Relaxed structures from a DFT study of these cases:
- an O vacancy with added H near the interface of amorphous SiO2 on amorphous InGaZnO4 (model 2)
- an O vacancy near the interface of amorphous SiO2 on amorphous InGaZnO4 (model 2)

They can include metastable forms and reference structures, such as a clean host or a free molecule. Learned potentials proposed many of the starting structures, and made any amorphous part.

A periodic cell (Ga20HIn20O149Si35Zn20, net moment 1 μB), relaxed in r2SCAN:
245
Lattice="11 0 0 0 11 0 0 0 26.7144" pbc="T T T"
O 4.704 3.074 0.005
O 1.23 6.97 0.065
In 0.06 9.152 0.112
Zn 8.911 1.083 0.224
O 6.915 1.327 0.25
O 3.5 9.056 0.199
Zn 10.618 3.362 0.527
O 7.164 3.856 0.58
O 6.689 6.864 0.716
O 6.893 9.465 0.943
O 9.739 10.542 1.004
Ga 2.562 10.548 1.158
Zn 2.729 7.62 1.35
Zn 6.067 0.17 1.531
H 9.867 8.059 1.53
Zn 0.118 6.058 1.61
O 9.418 2.373 1.718
Zn 2.273 2.602 1.685
O 3.984 6.243 1.712
O 1.41 9.178 1.81
O 4.205 0.007 1.889
O 0.867 4.111 1.873
O 9.201 5.586 1.886
O 1.567 0.883 2.115
In 8.562 9.237 2.328
Zn 10.505 0.798 2.472
In 5.764 6.696 2.593
In 7.886 3.436 2.659
O 1.41 6.766 2.897
O 3.397 3.343 2.982
O 6.529 1.975 3.296
In 2.921 5.32 3.297
O 7.513 7.695 3.421
O 8.893 10.887 3.535
O 6.851 5.126 3.579
Ga 4.473 10.183 3.572
O 6.32 10.261 3.624
Ga 8.694 6.101 3.701
Ga 1.452 8.499 3.665
O 3.405 8.695 3.668
In 0.189 3.682 3.844
Zn 4.733 2.392 3.973
Zn 1.873 0.81 4.224
O 0.155 1.688 4.228
O 9.225 4.181 4.282
O 4.504 6.311 4.423
O 3.798 0.629 4.5
Ga 7.29 0.704 4.477
O 10.002 6.967 4.604
O 0.837 10.016 4.589
O 1.621 4.705 5.091
Zn 6.912 8.683 5.103
Zn 10.043 0.135 5.158
Ga 5.811 5.171 5.279
Ga 3.679 7.764 5.443
O 4.604 3.685 5.529
O 1.751 7.795 5.529
O 8.615 1.442 5.606
O 5.013 9.09 5.824
Ga 2.822 3.657 6.147
O 6.642 6.785 6.121
O 8.287 9.654 6.081
O 6.168 0.992 6.193
In 0.2 6.388 6.178
O 2.406 1.842 6.314
In 9.073 3.32 6.384
O 7.08 4.263 6.364
In 4.252 0.167 6.528
Ga 1.063 9.518 6.454
O 10.986 0.032 6.907
O 3.94 6.775 7.026
Zn 6.176 2.741 7.248
O 9.537 5.324 7.172
O 2.685 9.891 7.233
Zn 7.869 0.457 7.294
Ga 7.734 5.849 7.315
Ga 0.903 1.532 7.411
O 10.926 3.081 7.385
Zn 5.552 7.818 7.442
O 10.856 8.375 7.458
Ga 9.032 8.889 7.558
O 2.855 4.174 7.895
O 8.058 2.324 8.104
O 1.058 6.13 8.204
Ga 2.967 6.015 8.364
O 8.194 7.455 8.351
O 4.404 0.656 8.585
Zn 0.01 4.525 8.705
O 8.367 10.177 8.767
Zn 3.339 2.547 8.865
O 5.415 3.09 8.981
O 7.179 5.282 9.047
O 5.419 8.814 8.996
O 1.667 1.468 9.087
Ga 0.648 7.851 9.236
In 3.52 9.743 9.163
O 2.566 7.779 9.554
Ga 8.589 2.728 9.802
O 4.174 5.801 9.798
Ga 8.705 6.198 9.807
Ga 5.645 4.674 9.903
O 0.5 9.609 10.029
Zn 9.827 10.595 10.011
O 9.949 1.532 10.149
O 9.474 4.408 10.161
O 10.316 7.094 10.241
In 7.027 8.966 10.271
In 5.274 1.364 10.419
Ga 0.678 2.01 10.515
O 3.699 2.683 10.835
O 1.025 3.833 10.821
O 7.348 2.17 11.091
Ga 3.688 7.104 11.127
O 3.481 10.622 11.053
O 7.868 7.142 11.173
O 6.089 10.637 11.302
O 8.728 9.754 11.507
Ga 2.723 3.934 11.65
O 5.904 4.757 11.737
In 1.562 10.133 11.742
O 5.297 7.884 11.844
Zn 10.559 4.689 11.916
O 0.892 1.117 12.094
O 2.973 5.702 12.228
In 9.648 7.962 12.243
O 2.703 8.286 12.283
In 7.641 0.414 12.418
Zn 6.91 3.402 12.662
In 4.404 9.668 12.731
In 6.675 6.431 12.76
O 10.765 6.313 12.858
Zn 1.454 7.061 13.158
O 0.299 9.072 13.303
O 2.579 3.428 13.421
O 6.189 1.837 13.478
O 8.061 4.743 13.546
O 10.327 3.47 13.607
O 8.153 7.587 13.832
O 2.433 10.513 13.8
O 8.977 0.709 13.859
In 0.941 2.11 13.886
In 3.459 5.088 14.25
O 5.594 10.472 14.191
O 5.269 6.233 14.408
Si 1.137 9.863 14.485
Si 9.162 4.098 14.577
Si 5.612 0.99 14.744
O 0.166 0.073 15.009
O 2.16 6.507 15.071
O 4.157 1.546 15.216
Si 9.526 10.97 15.15
O 8.297 3.02 15.433
Si 8.159 8.101 15.363
O 8.983 9.477 15.357
O 4.019 8.239 15.64
O 1.63 2.471 15.734
Si 5.292 7.241 15.712
O 9.844 5.004 15.764
O 6.593 8.155 15.809
O 1.435 8.923 15.76
O 6.591 1.141 16.044
Si 3.159 2.409 16.125
Si 2.51 7.763 16.05
O 3.865 3.984 16.151
O 9.184 0.772 16.503
Si 7.981 1.842 16.485
O 8.835 7.214 16.517
O 5.09 6.217 16.959
Si 9.384 5.821 17.089
Si 4.649 4.736 17.415
O 2.521 7.48 17.63
O 3.169 1.922 17.658
O 5.918 3.875 17.831
O 8.241 5.046 17.938
O 7.97 2.397 18.001
O 10.546 6.168 18.166
O 0.749 0.744 18.427
Si 7.389 3.803 18.508
O 3.644 4.801 18.654
Si 2.028 1.736 18.778
Si 2.572 7.881 19.194
O 1.402 3.15 19.252
O 9.88 9.735 19.303
O 2.977 9.422 19.446
Si 10.863 0.021 19.591
Si 10.852 6.515 19.724
O 1.137 7.484 19.805
O 2.907 1.05 19.961
O 3.66 7.015 20.003
O 7.322 3.794 20.118
Si 3.789 5.421 20.149
O 9.917 1.096 20.379
O 0.104 5.101 20.498
O 9.701 7.389 20.48
Si 2.575 10.574 20.523
Si 1.25 3.957 20.645
Si 9.31 8.953 20.652
O 0.977 10.497 20.662
O 5.228 5.18 20.771
O 2.631 4.723 21.025
O 7.723 9.001 21.044
Si 6.495 4.407 21.366
Si 9.4 0.557 21.827
O 0.987 2.832 21.78
O 9.846 9.95 21.881
O 7.781 0.487 21.971
O 3.249 10.426 21.955
O 7.405 5.476 22.137
O 5.935 3.238 22.332
Si 7.276 9.956 22.31
O 5.69 9.8 22.431
O 10.037 1.506 22.963
Si 4.41 10.555 23.048
Si 0.471 2.239 23.178
O 4.866 1.065 23.381
O 9.636 4.943 23.375
Si 8.27 5.833 23.446
O 8.855 7.352 23.4
Si 5.325 2.58 23.656
O 7.905 9.677 23.796
O 1.387 1.173 24.01
O 3.967 3.325 24.212
O 0.502 3.46 24.229
O 0.927 5.995 24.371
Si 8.916 8.585 24.447
O 3.842 9.858 24.383
Si 10.773 4.86 24.494
O 6.444 2.702 24.834
O 7.46 5.542 24.785
O 10.367 9.06 24.909
O 3.17 7.328 24.974
Si 4.003 8.657 25.442
Si 2.036 6.304 25.51
O 5.597 8.357 25.505
Si 1.18 1.215 25.633
Si 3.446 3.453 25.734
O 8.215 8.069 25.856
O 2.75 4.891 25.965
O 10.165 4.855 26.023
O 10.723 1.727 26.125
O 2.324 2.322 26.236
O 1.542 10.773 26.269
Si 6.304 2.761 26.454
Si 6.77 8.254 26.592
In 8.209 5.589 26.676

A periodic cell (Ga20HIn20O149Si35Zn20, charge +3), relaxed in r2SCAN:
245
Lattice="11 0 0 0 11 0 0 0 26.7144" pbc="T T T"
O 4.699 3.066 0.045
O 1.274 6.991 0.046
O 3.561 9.042 0.2
Zn 8.885 0.896 0.279
O 6.869 1.282 0.284
Zn 10.526 3.247 0.449
O 7.198 3.82 0.604
O 6.794 6.795 0.72
O 6.703 9.379 0.871
Zn 5.684 0.008 1.03
O 9.559 10.226 1.051
Ga 2.505 10.485 1.209
Zn 2.873 7.637 1.403
Zn 0.381 5.963 1.474
Zn 2.219 2.579 1.621
H 9.055 7.034 1.565
O 9.343 2.283 1.68
O 4.066 6.16 1.738
O 0.739 4.045 1.787
O 9.354 6.143 1.792
O 1.281 9.125 1.751
O 4.09 0.095 1.924
O 1.458 0.861 2.1
Zn 10.493 0.826 2.538
In 8.113 9.564 2.512
In 5.814 6.74 2.601
In 7.881 3.391 2.703
O 1.469 6.705 2.919
O 3.14 3.318 3.088
O 3.418 8.703 3.302
In 3.026 5.361 3.403
O 7.535 7.767 3.439
O 6.484 2.185 3.539
O 6.39 10.419 3.534
O 8.948 0.086 3.581
O 6.958 5.205 3.566
Ga 1.536 8.47 3.643
Ga 4.535 10.139 3.653
In 0.33 3.705 3.845
Ga 8.747 6.165 3.804
Zn 4.616 2.418 3.963
O 9.345 4.289 4.04
Zn 1.881 0.766 4.143
O 0.223 1.746 4.322
O 3.785 0.639 4.491
O 4.578 6.389 4.455
Ga 7.246 0.823 4.564
O 0.908 9.987 4.57
O 10.034 7.056 4.685
Zn 10.066 0.162 5.217
O 1.635 4.754 5.168
Ga 5.878 5.184 5.274
Zn 6.866 8.616 5.366
O 4.575 3.797 5.474
O 1.906 7.792 5.505
O 4.949 9.224 5.461
Ga 3.806 7.766 5.609
O 8.637 1.461 5.686
O 6.659 6.768 6.13
O 8.318 9.676 6.076
O 6.18 0.998 6.245
Ga 2.857 3.726 6.232
In 0.277 6.425 6.205
O 7.165 4.233 6.306
Ga 1.167 9.536 6.434
O 2.547 1.897 6.455
In 9.173 3.262 6.475
In 4.218 0.282 6.551
O 0.094 0.05 6.882
O 9.622 5.252 7.019
O 4.03 6.762 7.13
Ga 7.877 5.845 7.194
O 2.796 9.858 7.223
Zn 6.262 2.765 7.273
Zn 7.858 0.445 7.371
O 10.959 8.414 7.426
Ga 0.986 1.528 7.467
O 0.018 3.076 7.46
Ga 9.128 8.929 7.542
O 2.875 4.232 7.977
O 8.084 2.337 8.15
O 1.041 6.146 8.221
Zn 5.66 7.078 8.16
O 8.426 7.382 8.212
Ga 2.927 6.074 8.433
O 4.464 0.654 8.619
Zn 0.125 4.492 8.822
O 8.418 10.155 8.773
Zn 3.367 2.552 8.879
O 6.943 5.577 8.894
O 5.548 8.792 8.928
O 5.454 3.102 8.965
O 1.721 1.456 9.146
In 3.655 9.71 9.168
Ga 0.654 7.916 9.263
O 2.569 7.798 9.546
O 4.281 5.938 9.765
Ga 8.716 6.277 9.77
Ga 8.579 2.72 9.869
Ga 5.627 4.65 9.929
O 0.481 9.653 10.039
O 9.377 4.471 10.094
Zn 9.795 10.617 10.105
O 9.962 1.554 10.153
O 10.338 7.129 10.254
In 7.004 9.028 10.368
In 5.272 1.4 10.475
Ga 0.685 1.999 10.538
O 3.763 2.815 10.818
O 0.976 3.861 10.763
O 3.507 10.598 11.049
O 7.331 2.176 11.128
O 7.86 7.176 11.127
Ga 3.711 7.118 11.192
O 6.071 10.681 11.321
O 8.692 9.783 11.557
Ga 2.664 3.938 11.67
O 5.977 4.783 11.709
In 1.582 10.148 11.732
Zn 10.512 4.711 11.935
O 5.317 7.937 11.859
O 0.94 1.141 12.111
O 2.997 5.69 12.21
In 9.657 7.99 12.259
O 2.702 8.28 12.293
In 7.548 0.401 12.555
Zn 6.931 3.43 12.705
O 10.768 6.334 12.846
In 6.699 6.452 12.767
In 4.365 9.672 12.813
Zn 1.447 7.076 13.207
O 0.316 9.092 13.277
O 2.512 3.443 13.419
O 6.126 1.909 13.499
O 8.087 4.786 13.522
O 10.319 3.497 13.582
O 9.026 0.748 13.827
O 8.162 7.613 13.805
O 2.463 10.499 13.791
In 0.893 2.115 13.927
O 5.675 10.529 14.146
In 3.441 5.071 14.277
O 5.258 6.226 14.37
Si 1.15 9.869 14.477
Si 9.165 4.128 14.575
Si 5.597 1.033 14.774
O 0.184 0.087 14.985
O 2.16 6.513 15.075
Si 9.539 10.994 15.133
O 4.123 1.507 15.248
Si 8.163 8.12 15.348
O 8.968 9.509 15.307
O 8.287 3.032 15.384
O 4.02 8.25 15.579
Si 5.286 7.236 15.681
O 1.432 8.922 15.741
O 1.617 2.474 15.753
O 9.846 5.019 15.761
O 6.591 8.144 15.767
O 6.6 1.171 16.044
O 3.855 3.968 16.143
Si 2.521 7.779 16.052
Si 3.139 2.397 16.161
O 9.201 0.801 16.476
Si 7.998 1.872 16.469
O 8.863 7.245 16.488
O 5.055 6.217 16.919
Si 9.385 5.848 17.085
Si 4.639 4.736 17.406
O 2.557 7.535 17.631
O 3.156 1.933 17.694
O 5.92 3.883 17.794
O 8.219 5.091 17.918
O 8.008 2.439 17.971
O 10.548 6.181 18.159
O 0.746 0.747 18.446
Si 7.389 3.826 18.477
O 3.634 4.803 18.643
Si 2.016 1.742 18.817
Si 2.582 7.903 19.209
O 1.375 3.149 19.288
O 9.867 9.75 19.304
O 2.982 9.438 19.504
Si 10.854 0.029 19.604
Si 10.851 6.531 19.717
O 1.14 7.494 19.792
O 2.888 1.064 20.009
O 3.667 7.018 19.999
O 7.305 3.768 20.082
Si 3.774 5.424 20.141
O 9.906 1.101 20.4
O 0.084 5.123 20.509
O 9.695 7.397 20.473
Si 9.293 8.954 20.638
Si 2.554 10.587 20.568
Si 1.229 3.984 20.66
O 0.954 10.504 20.692
O 5.205 5.154 20.769
O 2.616 4.741 21.027
O 7.702 8.997 21.023
Si 6.504 4.417 21.319
Si 9.383 0.545 21.834
O 0.958 2.899 21.84
O 9.811 9.934 21.895
O 7.764 0.485 21.992
O 7.458 5.529 21.984
O 3.195 10.462 22.027
Si 7.244 9.952 22.274
O 6.01 3.293 22.377
O 5.656 9.813 22.383
O 10.029 1.47 22.992
Si 4.415 10.585 23.046
Si 0.443 2.227 23.19
Si 8.259 5.853 23.323
O 4.907 1.086 23.39
O 9.587 4.902 23.389
O 8.915 7.34 23.375
Si 5.364 2.6 23.655
O 7.827 9.628 23.787
O 1.399 1.178 24.016
O 3.998 3.328 24.235
O 0.415 3.394 24.326
O 0.883 5.948 24.398
Si 8.899 8.586 24.395
O 3.931 9.896 24.433
Si 10.723 4.823 24.498
O 7.328 5.579 24.601
O 6.462 2.712 24.874
O 3.113 7.357 24.913
O 10.337 9.119 24.857
Si 4.007 8.63 25.411
Si 2.037 6.296 25.475
O 5.571 8.174 25.465
Si 1.198 1.192 25.624
Si 3.458 3.457 25.739
O 8.237 8.031 25.837
O 10.083 4.829 26.041
O 2.766 4.901 25.969
O 10.712 1.564 26.184
O 2.309 2.332 26.256
O 1.603 10.752 26.254
In 8.101 5.486 26.437
Si 6.295 2.732 26.478
Si 6.761 8.153 26.524
In 0.111 9.216 26.703

A periodic cell (Ga20HIn20O149Si35Zn20, net moment 1 μB), relaxed in r2SCAN:
245
Lattice="11 0 0 0 11 0 0 0 26.7144" pbc="T T T"
In 8.224 5.526 0
O 1.352 6.854 0.038
O 6.885 1.258 0.113
O 3.514 9.034 0.14
In 10.908 9.006 0.13
Zn 8.897 0.984 0.254
Zn 10.587 3.305 0.538
O 7.143 3.789 0.563
O 6.717 6.811 0.722
Zn 5.658 0.028 0.818
O 6.647 9.39 0.882
H 10.114 7.606 1.072
O 9.561 10.366 1.102
Ga 2.439 10.507 1.128
Zn 2.729 7.591 1.306
Zn 0.09 6.116 1.566
O 9.373 2.308 1.704
Zn 2.201 2.595 1.692
O 4.005 6.243 1.723
O 4.106 0.035 1.806
O 1.384 9.123 1.797
O 0.815 4.109 1.861
O 9.135 5.453 1.951
O 1.486 0.864 2.093
Zn 10.468 0.793 2.527
In 8.13 9.518 2.461
In 5.769 6.716 2.611
In 7.919 3.473 2.679
O 1.411 6.757 2.909
O 3.337 3.348 2.976
In 2.927 5.341 3.313
O 6.546 2.123 3.445
O 7.517 7.744 3.412
Ga 4.519 10.248 3.486
O 8.877 0.044 3.607
O 6.866 5.18 3.63
Ga 8.686 6.113 3.731
Ga 1.483 8.507 3.655
O 3.445 8.759 3.669
O 6.36 10.271 3.7
In 0.198 3.717 3.858
Zn 4.717 2.458 3.963
Zn 1.881 0.811 4.222
O 0.184 1.723 4.263
O 9.24 4.176 4.343
O 4.508 6.349 4.434
O 3.822 0.656 4.457
Ga 7.272 0.818 4.556
O 9.995 6.967 4.628
O 0.85 10.03 4.583
O 1.618 4.728 5.119
Zn 10.048 0.182 5.211
Zn 6.902 8.7 5.19
Ga 5.81 5.203 5.308
O 4.583 3.738 5.522
O 1.771 7.816 5.524
Ga 3.698 7.805 5.452
O 8.629 1.471 5.714
O 5.022 9.109 5.897
O 8.319 9.666 6.098
O 6.17 1.019 6.24
Ga 2.821 3.679 6.169
In 0.213 6.403 6.194
O 6.649 6.816 6.151
O 2.439 1.851 6.329
In 9.09 3.358 6.434
O 7.072 4.294 6.404
Ga 1.077 9.531 6.447
In 4.248 0.192 6.516
O 0.013 0.047 6.925
O 3.944 6.78 7.029
O 9.545 5.353 7.215
O 2.692 9.914 7.238
Zn 6.199 2.764 7.293
Ga 7.739 5.876 7.346
Zn 7.888 0.488 7.354
Ga 0.928 1.548 7.425
O 10.954 3.102 7.418
Zn 5.537 7.825 7.488
O 10.877 8.391 7.468
Ga 9.054 8.906 7.579
O 2.857 4.185 7.919
O 8.064 2.365 8.156
O 1.073 6.149 8.219
Ga 2.978 6.029 8.377
O 8.206 7.482 8.382
O 4.42 0.673 8.59
Zn 0.05 4.537 8.745
O 8.387 10.195 8.791
Zn 3.356 2.558 8.881
O 5.42 3.108 9.014
O 5.422 8.816 9.044
O 1.685 1.474 9.104
O 7.189 5.311 9.08
Ga 0.667 7.874 9.248
In 3.53 9.771 9.168
O 2.583 7.803 9.563
Ga 8.606 2.754 9.848
O 4.186 5.818 9.811
Ga 8.727 6.218 9.828
Ga 5.657 4.694 9.929
O 0.52 9.63 10.045
Zn 9.846 10.614 10.039
O 9.964 1.552 10.178
O 9.49 4.431 10.193
O 10.338 7.117 10.258
In 7.048 8.976 10.292
In 5.276 1.369 10.44
Ga 0.699 2.024 10.527
O 1.04 3.854 10.822
O 3.699 2.686 10.858
O 7.358 2.187 11.121
Ga 3.707 7.127 11.136
O 3.503 10.643 11.065
O 7.89 7.156 11.198
O 6.109 10.649 11.322
O 8.747 9.769 11.529
Ga 2.737 3.956 11.66
O 5.902 4.774 11.765
In 1.584 10.151 11.758
Zn 10.577 4.707 11.934
O 5.316 7.894 11.867
O 0.913 1.133 12.107
O 2.987 5.724 12.238
In 9.667 7.977 12.265
O 2.723 8.307 12.293
In 7.658 0.431 12.437
Zn 6.906 3.415 12.685
In 4.427 9.682 12.741
In 6.692 6.446 12.781
O 10.785 6.329 12.876
Zn 1.474 7.082 13.171
O 0.32 9.084 13.322
O 2.585 3.453 13.432
O 6.198 1.843 13.497
O 10.334 3.479 13.609
O 8.069 4.756 13.553
O 2.452 10.529 13.814
O 9 0.727 13.872
In 0.953 2.126 13.896
O 8.17 7.601 13.853
O 5.611 10.476 14.212
In 3.477 5.107 14.259
O 5.288 6.248 14.432
Si 1.158 9.879 14.503
Si 9.169 4.105 14.58
Si 5.623 0.995 14.762
O 0.184 0.087 15.025
O 2.182 6.529 15.083
O 4.166 1.552 15.226
Si 9.544 10.988 15.165
O 8.299 3.03 15.434
Si 8.182 8.116 15.384
O 8.994 9.498 15.372
O 1.64 2.487 15.743
Si 5.312 7.249 15.74
O 4.043 8.252 15.674
O 9.855 5.009 15.763
O 6.62 8.153 15.845
O 1.46 8.943 15.78
O 6.602 1.151 16.062
Si 3.17 2.42 16.131
Si 2.53 7.778 16.071
O 3.881 3.992 16.155
O 9.2 0.792 16.515
Si 7.992 1.857 16.494
O 8.886 7.237 16.528
O 5.102 6.221 16.982
Si 9.401 5.825 17.088
Si 4.651 4.74 17.429
O 2.526 7.483 17.649
O 3.176 1.932 17.662
O 5.914 3.879 17.864
O 8.23 5.071 17.919
O 7.984 2.421 18.006
O 10.569 6.13 18.169
O 0.757 0.727 18.4
Si 7.399 3.825 18.512
O 3.624 4.801 18.651
Si 2.024 1.727 18.768
Si 2.569 7.87 19.216
O 1.384 3.13 19.256
O 9.891 9.703 19.256
O 2.977 9.409 19.48
Si 10.855 0.003 19.552
Si 10.857 6.489 19.727
O 1.131 7.472 19.817
O 2.9 1.041 19.953
O 3.644 6.995 20.03
O 7.361 3.827 20.123
Si 3.778 5.4 20.155
O 9.887 1.072 20.32
O 0.108 5.083 20.514
O 9.689 7.361 20.456
Si 2.554 10.575 20.53
Si 9.297 8.925 20.599
O 0.955 10.498 20.648
Si 1.243 3.929 20.656
O 5.229 5.166 20.751
O 2.634 4.681 21.033
O 7.703 8.963 20.957
Si 6.489 4.396 21.362
Si 9.349 0.533 21.76
O 0.966 2.803 21.787
O 9.805 9.93 21.831
O 7.728 0.453 21.869
O 3.2 10.465 21.979
O 7.356 5.455 22.192
Si 7.229 9.918 22.21
O 5.906 3.188 22.266
O 5.64 9.733 22.3
O 9.967 1.483 22.905
Si 4.42 10.508 23.008
Si 0.408 2.184 23.161
O 4.976 0.976 23.383
O 9.605 4.933 23.394
O 8.834 7.353 23.395
Si 8.249 5.836 23.475
Si 5.335 2.526 23.604
O 7.826 9.664 23.712
O 1.295 1.094 23.992
O 3.931 3.182 24.15
O 0.422 3.38 24.239
O 0.932 5.904 24.356
Si 8.861 8.619 24.407
O 3.878 9.809 24.352
Si 10.748 4.808 24.502
O 6.451 2.755 24.77
O 7.463 5.573 24.833
O 3.162 7.26 24.879
O 10.29 9.147 24.88
O 5.558 8.201 25.435
Si 3.978 8.576 25.383
Si 2.08 6.203 25.462
Si 1.104 1.124 25.616
Si 3.421 3.322 25.676
O 8.166 8.135 25.828
O 2.803 4.79 25.89
O 10.159 4.809 26.038
O 10.659 1.641 26.145
O 2.275 2.227 26.199
O 1.439 10.678 26.252
Si 6.302 2.736 26.387
Si 6.715 8.154 26.535
O 4.685 2.937 26.656

A periodic cell (Ga20HIn20O149Si35Zn20, charge +1), relaxed in r2SCAN:
245
Lattice="11 0 0 0 11 0 0 0 26.7144" pbc="T T T"
O 4.787 3.195 0.015
O 3.567 9.114 0.175
Zn 9.07 1.222 0.299
O 7.039 1.403 0.328
O 7.254 3.909 0.509
Zn 10.769 3.641 0.571
O 6.712 6.852 0.742
O 7.07 9.462 0.999
O 9.916 10.607 0.974
Ga 2.672 10.614 1.136
Zn 2.631 7.64 1.234
Zn 6.206 0.13 1.497
Zn 2.367 2.62 1.742
O 3.856 6.303 1.723
O 9.564 2.599 1.824
O 9.005 5.684 1.835
O 1.531 9.257 1.809
O 4.324 0.086 1.852
O 1.014 4.124 2.019
H 8.312 6.348 2.005
O 1.693 0.906 2.19
In 8.84 9.19 2.33
Zn 10.623 0.824 2.449
In 7.848 3.538 2.617
In 5.632 6.673 2.603
Zn 10.391 7.105 2.669
O 3.532 3.436 2.957
O 1.294 6.915 2.974
In 2.685 5.31 3.184
O 6.569 2.036 3.327
O 7.339 7.631 3.46
Ga 4.496 10.284 3.52
O 8.899 10.947 3.485
O 6.667 5.05 3.614
In 10.959 3.67 3.75
Ga 1.632 8.63 3.658
O 6.322 10.314 3.688
O 3.529 8.751 3.768
Zn 4.758 2.408 3.976
O 0.124 1.698 4.226
Zn 1.886 0.894 4.331
Ga 7.348 0.754 4.447
O 9.055 4.198 4.394
Ga 8.167 6.131 4.427
O 4.362 6.228 4.445
O 3.832 0.652 4.549
O 9.88 6.802 4.619
O 0.904 10.037 4.629
Zn 6.885 8.823 5.003
Zn 10.056 0.114 5.126
O 1.452 4.672 5.074
Ga 5.614 5.055 5.314
Ga 3.733 7.702 5.507
O 4.482 3.582 5.595
O 1.807 7.772 5.602
O 8.641 1.407 5.652
O 6.883 6.607 5.872
O 5.107 8.984 5.964
O 8.326 9.606 6.042
Ga 2.679 3.626 6.118
O 6.202 0.939 6.227
In 0.22 6.338 6.179
O 2.265 1.822 6.257
O 6.948 4.175 6.417
In 4.327 0.063 6.535
In 9.034 3.278 6.451
Ga 1.066 9.489 6.472
O 10.952 10.978 6.921
O 4.157 6.655 7.062
O 9.483 5.309 7.174
O 2.7 9.866 7.233
Zn 7.902 0.405 7.296
Zn 6.138 2.632 7.312
Ga 0.837 1.494 7.427
Ga 7.657 5.72 7.352
O 10.817 8.315 7.427
O 10.877 3.056 7.463
Zn 5.702 7.822 7.508
Ga 8.985 8.811 7.54
O 2.795 4.147 7.871
O 8.034 2.279 8.142
O 1.075 6.102 8.186
Ga 3.007 5.986 8.345
O 7.977 7.43 8.272
O 4.386 0.642 8.573
Zn 3.314 2.528 8.843
Zn 0.074 4.486 8.785
O 8.362 10.108 8.757
O 5.376 3.045 9.023
O 1.653 1.431 9.078
O 7.139 5.218 9.087
O 5.385 8.805 9.061
Ga 0.64 7.822 9.205
In 3.492 9.736 9.175
O 2.565 7.749 9.508
Ga 8.578 2.698 9.832
O 4.141 5.748 9.825
Ga 8.649 6.163 9.803
Ga 5.603 4.615 9.954
O 0.504 9.579 10.009
Zn 9.815 10.557 9.994
O 10.222 7.125 10.13
O 9.942 1.496 10.153
O 9.444 4.391 10.175
In 6.988 8.96 10.323
In 5.202 1.333 10.459
Ga 0.673 1.983 10.509
O 3.635 2.67 10.828
O 0.993 3.83 10.766
O 7.326 2.162 11.107
Ga 3.681 7.089 11.124
O 3.474 10.63 11.056
O 7.836 7.122 11.164
O 6.067 10.636 11.328
O 8.704 9.745 11.501
Ga 2.682 3.944 11.639
In 1.544 10.127 11.734
O 5.869 4.732 11.774
Zn 10.513 4.649 11.924
O 5.282 7.874 11.859
O 0.892 1.112 12.093
O 2.946 5.703 12.229
In 9.624 7.956 12.222
O 2.684 8.284 12.24
In 7.618 0.415 12.432
Zn 6.904 3.388 12.69
O 10.769 6.32 12.758
In 6.66 6.412 12.774
In 4.37 9.649 12.76
Zn 1.447 7.054 13.153
O 0.288 9.059 13.282
O 2.531 3.431 13.402
O 6.158 1.826 13.475
O 8.068 4.742 13.524
O 10.324 3.473 13.601
O 8.994 0.725 13.825
O 8.149 7.574 13.811
O 2.428 10.484 13.785
In 0.923 2.096 13.896
O 5.578 10.465 14.194
In 3.432 5.069 14.255
O 5.249 6.209 14.399
Si 1.123 9.848 14.471
Si 9.156 4.1 14.575
Si 5.59 0.982 14.752
O 0.161 0.068 14.981
O 2.137 6.506 15.053
Si 9.518 10.974 15.123
O 4.137 1.542 15.219
Si 8.147 8.102 15.341
O 8.957 9.486 15.305
O 8.284 3.016 15.408
O 4 8.232 15.592
O 1.619 2.466 15.734
Si 5.274 7.233 15.693
O 1.412 8.912 15.746
O 9.836 5.015 15.75
O 6.578 8.143 15.773
O 6.587 1.135 16.034
Si 2.497 7.761 16.037
Si 3.144 2.404 16.138
O 3.839 3.986 16.146
O 9.183 0.774 16.474
Si 7.977 1.841 16.47
O 8.837 7.23 16.494
O 5.065 6.224 16.945
Si 9.381 5.838 17.079
Si 4.645 4.735 17.404
O 2.53 7.498 17.615
O 3.164 1.924 17.667
O 5.927 3.87 17.761
O 8.231 5.058 17.91
O 7.982 2.402 17.979
O 10.535 6.192 18.158
O 0.743 0.772 18.439
Si 7.385 3.806 18.471
O 3.67 4.794 18.663
Si 2.027 1.752 18.797
Si 2.578 7.904 19.183
O 1.416 3.177 19.253
O 9.866 9.774 19.314
O 2.983 9.444 19.444
Si 10.861 0.048 19.606
Si 10.852 6.543 19.716
O 1.141 7.507 19.783
O 2.902 1.064 19.98
O 3.671 7.034 19.977
O 7.293 3.788 20.073
Si 3.803 5.445 20.148
O 9.937 1.126 20.413
O 0.11 5.128 20.486
O 9.709 7.422 20.478
Si 2.572 10.582 20.533
Si 1.259 3.991 20.642
Si 9.314 8.983 20.666
O 0.975 10.497 20.661
O 5.239 5.22 20.781
O 2.639 4.759 21.024
O 7.729 9.038 21.056
Si 6.537 4.467 21.329
O 1.001 2.867 21.778
Si 9.434 0.582 21.865
O 9.855 9.967 21.905
O 7.817 0.525 22.022
O 7.519 5.562 21.972
O 3.22 10.428 21.98
Si 7.278 9.998 22.315
O 6.038 3.35 22.378
O 5.688 9.897 22.38
O 10.089 1.523 23
Si 4.418 10.647 23.018
Si 0.506 2.293 23.19
O 4.823 1.187 23.267
O 9.705 5.007 23.307
Si 8.331 5.884 23.319
O 8.922 7.399 23.378
Si 5.36 2.652 23.644
O 7.846 9.663 23.816
O 1.439 1.27 24.056
O 4.045 3.446 24.233
O 0.54 3.53 24.224
O 1.013 6.064 24.268
Si 10.84 4.952 24.434
Si 8.921 8.621 24.436
O 3.962 9.991 24.415
O 7.434 5.539 24.596
O 6.472 2.633 24.84
O 3.325 7.422 24.848
O 10.335 9.201 24.872
Si 2.122 6.465 25.383
Si 4.108 8.743 25.42
O 5.699 8.444 25.559
Si 1.264 1.379 25.676
Si 3.524 3.609 25.752
O 2.807 5.051 25.938
O 8.277 8.002 25.86
O 10.199 4.965 25.952
O 10.836 1.91 26.238
O 2.408 2.473 26.273
O 1.642 10.921 26.283
Si 6.364 2.785 26.449
In 8.215 5.618 26.452
O 1.313 7.282 26.54
Si 6.854 8.264 26.649
In 0.24 9.252 26.69
